Relaxed structures from a DFT study of a vacancy of B next to interstitial H in BN (P63/mmc); at the measured lattice

They can include metastable forms, forms that only their symmetry keeps from distorting, and reference structures, such as a clean host or a free molecule. Many lattices were held, and may come from another functional. Learned potentials proposed many of the starting structures, and made any amorphous part.

A supercell with the defect (47 B, 1 H and 48 N atoms, charge -1, net moment 1 μB), relaxed in HSE06:
96
Lattice="7.512 0 6.661 -7.512 0 6.661 0 -8.6741 -6.661" pbc="T T T"
N -1.246 -7.945 -4.995
N 1.249 -7.945 -4.994
B 0.001 -7.223 -4.994
B -3.763 -7.943 -1.666
B -1.26 -7.943 -1.658
B 1.243 -7.943 -1.658
B 3.748 -7.943 -1.667
N -2.511 -7.221 -1.661
N -0.007 -7.221 -1.655
N 2.497 -7.22 -1.662
B -2.51 -5.774 -1.65
B 2.496 -5.774 -1.661
N -1.26 -5.052 -1.657
N 1.245 -5.051 -1.657
B 1.243 -3.607 -1.655
N -0.007 -2.883 -1.657
B -0.01 -5.773 -1.641
B -1.26 -3.608 -1.642
N -3.775 -7.966 1.666
N -1.252 -7.938 1.665
N 1.266 -7.943 1.666
N 3.77 -7.948 1.666
B -5.015 -7.227 1.666
B -2.526 -7.237 1.664
B 0.001 -7.185 1.666
B 2.517 -7.219 1.666
B 5.018 -7.223 1.666
N -5.037 -5.784 1.665
N -2.605 -5.836 1.662
N 0.095 -5.784 1.666
N 2.541 -5.777 1.666
N 5.024 -5.776 1.667
H -1.721 -5.325 1.663
B -3.78 -5.069 1.664
B 3.776 -5.052 1.667
B 1.27 -5.047 1.666
N -3.75 -3.618 1.665
N 1.289 -3.597 1.666
N 3.779 -3.605 1.667
N -1.207 -3.535 1.665
B -2.467 -2.915 1.665
B 0.021 -2.888 1.665
B 2.521 -2.886 1.666
N -2.492 -1.441 1.665
N 0.019 -1.424 1.665
N 2.513 -1.441 1.667
B -1.24 -0.722 1.666
B 1.261 -0.715 1.666
B -1.26 -7.943 4.987
B 1.243 -7.943 4.988
N -2.511 -7.221 4.99
N -0.007 -7.221 4.986
N 2.497 -7.22 4.992
B -2.51 -5.774 4.98
B -0.009 -5.774 4.971
B 2.496 -5.774 4.991
N -3.763 -5.052 4.991
N -1.26 -5.052 4.987
N 1.245 -5.052 4.987
N 3.749 -5.052 4.999
B -3.763 -3.607 4.988
B -1.26 -3.609 4.971
B 1.243 -3.607 4.985
B 3.749 -3.607 5.002
N -5.015 -2.883 4.995
N -2.511 -2.883 4.985
N -0.007 -2.883 4.987
N 2.497 -2.883 4.995
N 5.001 -2.883 5.005
B -5.016 -1.438 4.994
B -2.511 -1.439 4.988
B -0.008 -1.439 4.99
B 2.496 -1.438 4.997
B 5 -1.439 5.002
N -3.763 -0.715 4.992
N -1.259 -0.715 4.994
N 1.245 -0.715 4.997
N 3.749 -0.715 4.998
N 6.253 -0.715 4.996
N -0.003 -5.776 8.328
B 1.244 -5.053 8.327
B -1.245 -5.05 8.328
N -1.239 -3.604 8.328
N 1.258 -3.605 8.327
B -2.488 -2.879 8.328
B 0.013 -2.878 8.328
B 2.523 -2.889 8.326
N -2.493 -1.436 8.327
N 0.01 -1.433 8.327
N 2.516 -1.44 8.327
B -3.754 -0.724 8.328
B -1.241 -0.701 8.327
B 1.266 -0.709 8.327
B 3.773 -0.722 8.327
B -0.008 -1.439 11.661
N 1.245 -0.715 11.655

A supercell with the defect (47 B, 1 H and 48 N atoms, charge -1, net moment 1 μB), relaxed in PBEsol:
96
Lattice="7.512 0 6.661 -7.512 0 6.661 0 -8.6741 -6.661" pbc="T T T"
N -1.245 -7.946 -4.994
B 0.003 -7.223 -4.993
B -3.766 -7.944 -1.666
B -1.262 -7.944 -1.656
B 1.241 -7.943 -1.655
B 3.746 -7.944 -1.666
N -2.514 -7.222 -1.659
N -0.01 -7.221 -1.652
N 2.494 -7.221 -1.66
B 2.493 -5.775 -1.659
N -1.262 -5.053 -1.651
N 1.242 -5.052 -1.651
B 1.241 -3.608 -1.651
N -0.009 -2.884 -1.652
B -2.513 -5.775 -1.647
B -0.012 -5.774 -1.636
B -1.262 -3.609 -1.637
N -3.77 -7.962 1.666
N -6.261 -7.945 1.667
N -1.25 -7.938 1.665
N 1.266 -7.941 1.666
N 3.771 -7.949 1.666
B -5.011 -7.225 1.666
B -2.52 -7.231 1.665
B 0 -7.183 1.665
B 2.517 -7.219 1.666
B 5.019 -7.223 1.667
N -5.031 -5.783 1.666
N -2.589 -5.827 1.664
N 0.088 -5.781 1.665
N 2.539 -5.776 1.667
N 5.024 -5.777 1.667
H -1.689 -5.307 1.663
B -3.772 -5.067 1.665
B 3.776 -5.051 1.667
B 1.267 -5.046 1.666
N -3.749 -3.616 1.665
N 1.29 -3.596 1.665
N 3.78 -3.604 1.667
N -1.207 -3.543 1.664
B -2.466 -2.917 1.665
B 0.02 -2.892 1.665
B 2.523 -2.884 1.666
N -2.49 -1.443 1.665
N 0.019 -1.427 1.666
N 2.516 -1.439 1.667
B -1.239 -0.723 1.666
B 1.263 -0.715 1.666
B -1.262 -7.944 4.985
B 1.241 -7.944 4.985
N -2.514 -7.222 4.988
N -0.01 -7.222 4.981
N 2.494 -7.221 4.989
B -2.513 -5.775 4.976
B -0.012 -5.775 4.965
B 2.493 -5.775 4.988
N -3.766 -5.053 4.99
N -1.262 -5.053 4.98
N 1.243 -5.053 4.981
N 3.746 -5.053 4.999
B -3.766 -3.608 4.986
B -1.262 -3.609 4.966
B 1.241 -3.608 4.98
B 3.746 -3.608 5.003
N -5.017 -2.884 4.996
N -2.513 -2.884 4.982
N -0.009 -2.884 4.981
N 2.495 -2.884 4.993
N 4.998 -2.884 5.008
B -5.019 -1.439 4.993
B -2.514 -1.44 4.986
B -0.011 -1.44 4.988
B 2.493 -1.439 4.996
B 4.998 -1.44 5.003
N -3.765 -0.716 4.991
N -1.261 -0.716 4.993
N 1.242 -0.716 4.997
N 3.747 -0.716 4.998
N 6.25 -0.716 4.997
N -0.001 -5.776 8.329
B -1.243 -5.05 8.328
B 1.248 -5.053 8.328
N -1.237 -3.604 8.328
N 1.26 -3.605 8.328
B -2.487 -2.879 8.328
B 0.014 -2.878 8.328
B 2.523 -2.888 8.327
N -2.491 -1.436 8.327
N 0.011 -1.433 8.327
N 2.516 -1.439 8.327
B -3.751 -0.722 8.328
B -1.24 -0.701 8.327
B 1.266 -0.708 8.327
B 3.774 -0.723 8.327
B -0.011 -1.44 11.662
N 1.242 -0.716 11.654

A supercell with the defect (47 B, 1 H and 48 N atoms, charge -1, net moment 1 μB), relaxed in RPBE:
96
Lattice="7.512 0 6.661 -7.512 0 6.661 0 -8.6741 -6.661" pbc="T T T"
N -1.245 -7.946 -4.994
B 0.003 -7.223 -4.994
B -3.765 -7.943 -1.665
B -1.261 -7.943 -1.654
B 1.242 -7.943 -1.655
B 3.747 -7.943 -1.668
N -2.513 -7.221 -1.657
N -0.009 -7.221 -1.65
N 2.495 -7.221 -1.661
B 2.494 -5.774 -1.659
N 1.243 -5.052 -1.65
B 1.242 -3.607 -1.65
N -0.008 -2.884 -1.652
B -2.512 -5.774 -1.643
B -0.011 -5.774 -1.633
N -1.261 -5.052 -1.646
B -1.261 -3.609 -1.634
N -3.77 -7.962 1.666
N -6.261 -7.945 1.667
N -1.25 -7.938 1.665
N 1.265 -7.941 1.666
N 3.771 -7.949 1.666
B -5.012 -7.226 1.666
B -2.52 -7.232 1.665
B -0.001 -7.182 1.666
B 2.517 -7.219 1.666
B 5.019 -7.224 1.667
N -5.031 -5.783 1.666
N -2.589 -5.827 1.664
N 0.084 -5.78 1.667
N 2.538 -5.777 1.667
N 5.023 -5.777 1.667
H -1.7 -5.312 1.663
B -3.772 -5.067 1.665
B 3.775 -5.051 1.667
B 1.265 -5.047 1.666
N -3.749 -3.616 1.665
N 1.288 -3.597 1.665
N 3.779 -3.605 1.667
N -1.208 -3.547 1.662
B -2.465 -2.918 1.664
B 0.018 -2.894 1.664
B 2.521 -2.885 1.666
N -2.491 -1.443 1.665
N 0.019 -1.427 1.665
N 2.515 -1.44 1.666
B -1.24 -0.723 1.665
B 1.262 -0.716 1.666
B -1.261 -7.944 4.983
B 1.242 -7.943 4.985
N -2.513 -7.221 4.986
N -0.009 -7.221 4.98
N 2.495 -7.221 4.991
B -2.512 -5.774 4.973
B -0.011 -5.774 4.962
B 2.494 -5.774 4.99
N -3.765 -5.052 4.988
N -1.261 -5.053 4.975
N 1.243 -5.052 4.981
N 3.747 -5.052 5.002
B -3.765 -3.607 4.985
B -1.261 -3.609 4.963
B 1.242 -3.607 4.98
B 3.747 -3.607 5.005
N -5.016 -2.883 4.996
N -2.513 -2.884 4.981
N -0.008 -2.884 4.981
N 2.495 -2.883 4.994
N 4.999 -2.884 5.009
B -5.018 -1.439 4.994
B -2.513 -1.439 4.987
B -0.01 -1.44 4.988
B 2.494 -1.439 4.997
B 4.999 -1.439 5.003
N -3.764 -0.715 4.992
N -1.26 -0.715 4.994
N 1.243 -0.715 4.997
N 3.748 -0.715 4.998
N 6.251 -0.716 4.996
N -0.001 -5.777 8.328
B -1.244 -5.05 8.328
B 1.248 -5.053 8.328
N -1.238 -3.604 8.328
N 1.26 -3.606 8.327
B -2.488 -2.879 8.327
B 0.014 -2.878 8.328
B 2.524 -2.889 8.327
N -2.492 -1.436 8.327
N 0.011 -1.433 8.327
N 2.516 -1.439 8.327
B -3.752 -0.722 8.327
B -1.24 -0.701 8.326
B 1.266 -0.708 8.327
B 3.774 -0.723 8.327
B -0.01 -1.44 11.662
N 1.243 -0.715 11.655

A supercell with the defect (47 B, 1 H and 48 N atoms, charge -1, net moment 1 μB), relaxed in r2SCAN:
96
Lattice="7.512 0 6.661 -7.512 0 6.661 0 -8.6741 -6.661" pbc="T T T"
N -1.244 -7.941 -4.996
B 0.003 -7.219 -4.996
B -3.766 -7.947 -1.665
B -1.262 -7.947 -1.657
B 1.241 -7.947 -1.657
B 3.746 -7.947 -1.665
N -2.513 -7.225 -1.66
N -0.009 -7.225 -1.655
N 2.495 -7.225 -1.661
B 2.494 -5.778 -1.66
N -1.262 -5.056 -1.654
N 1.243 -5.056 -1.655
B 1.241 -3.611 -1.653
N -0.009 -2.888 -1.655
B -2.513 -5.778 -1.648
B -0.011 -5.778 -1.639
B -1.262 -3.613 -1.639
N -3.771 -7.96 1.665
N -6.26 -7.941 1.665
N -1.251 -7.935 1.664
N 1.268 -7.94 1.664
N 3.772 -7.944 1.665
B -5.012 -7.222 1.665
B -2.522 -7.231 1.665
B 0.002 -7.181 1.662
B 2.518 -7.215 1.664
B 5.02 -7.219 1.665
N -5.033 -5.779 1.665
N -2.597 -5.828 1.666
N 0.096 -5.782 1.657
N 2.541 -5.773 1.664
N 5.025 -5.773 1.665
H -1.714 -5.318 1.666
B -3.775 -5.064 1.666
B 1.269 -5.043 1.662
B 3.777 -5.048 1.665
N -3.749 -3.613 1.665
N 1.289 -3.593 1.664
N 3.78 -3.601 1.666
N -1.208 -3.531 1.667
B -2.466 -2.911 1.666
B 0.021 -2.886 1.665
B 2.522 -2.881 1.665
N -2.491 -1.436 1.665
N 0.021 -1.421 1.665
N 2.515 -1.436 1.666
B -1.238 -0.718 1.665
B 1.263 -0.711 1.665
B -1.262 -7.947 4.988
B 1.241 -7.947 4.988
N -2.513 -7.225 4.991
N -0.009 -7.225 4.986
N 2.495 -7.225 4.992
B -2.513 -5.778 4.979
B -0.012 -5.778 4.97
B 2.494 -5.778 4.991
N -3.765 -5.056 4.992
N -1.262 -5.056 4.985
N 1.243 -5.056 4.986
N 3.747 -5.056 5
B -3.765 -3.611 4.989
B -1.262 -3.613 4.971
B 1.241 -3.611 4.985
B 3.747 -3.611 5.004
N -5.017 -2.887 4.997
N -2.513 -2.888 4.986
N -0.009 -2.888 4.986
N 2.495 -2.887 4.996
N 4.999 -2.888 5.007
B -5.018 -1.442 4.995
B -2.514 -1.443 4.989
B -0.01 -1.444 4.99
B 2.494 -1.442 4.998
B 4.998 -1.443 5.004
N -3.765 -0.719 4.993
N -1.261 -0.719 4.994
N 1.243 -0.719 4.997
N 3.747 -0.719 5
N 6.251 -0.719 4.998
N 0 -5.772 8.326
B -1.243 -5.046 8.326
B 1.247 -5.049 8.326
N -1.237 -3.6 8.326
N 1.26 -3.601 8.326
B -2.487 -2.876 8.327
B 0.014 -2.874 8.326
B 2.524 -2.885 8.326
N -2.491 -1.432 8.327
N 0.011 -1.43 8.326
N 2.517 -1.436 8.326
B -3.752 -0.719 8.327
B -1.24 -0.698 8.326
B 1.267 -0.705 8.326
B 3.774 -0.718 8.326
B -0.01 -1.444 11.663
N 1.243 -0.719 11.656
